Relaxed structures: InAs/AlSb on In0.75Al0.25As(110)

Each layer is strained to the substrate's lattice, and an alloy is one quasirandom cell.

Bulk AlSb, strained in its (110) plane (AlSb), relaxed in r2SCAN+rVV10:
{"group": "Imm2", "cell": {"a": 4.229, "b": 4.45, "c": 5.981}, "sites": [["Al", "2a", 0, 0, 0.0044], ["Sb", "2b", 0, 0.5, 0.2456]]}

A superlattice of the two layers (8 Al, 8 As, 8 In and 8 Sb atoms), relaxed in r2SCAN:
32
Lattice="4.2292 0 0 0 5.981 0 0 0 35.2438" pbc="T T T"
As 2.115 4.371 1.039
In 0 5.905 1.102
In 2.115 2.907 3.234
As 0 1.379 3.28
As 2.115 4.369 5.424
In 0 5.9 5.461
As 0 1.382 7.641
In 2.115 2.914 7.615
As 2.115 4.373 9.801
In 0 5.904 9.827
As 0 1.378 12.019
In 2.115 2.91 11.981
As 2.115 4.37 14.162
In 0 5.897 14.209
In 2.115 2.915 16.34
As 0 1.38 16.403
Al 0 0.129 18.499
Sb 2.115 4.569 18.6
Sb 0 1.562 20.748
Al 2.115 3.112 20.806
Al 0 0.122 22.983
Sb 2.115 4.556 23.024
Sb 0 1.562 25.215
Al 2.115 3.109 25.245
Al 0 0.119 27.441
Sb 2.115 4.552 27.471
Sb 0 1.565 29.662
Al 2.115 3.113 29.703
Al 0 0.122 31.881
Sb 2.115 4.553 31.938
Sb 0 1.579 34.086
Al 2.115 3.119 34.187
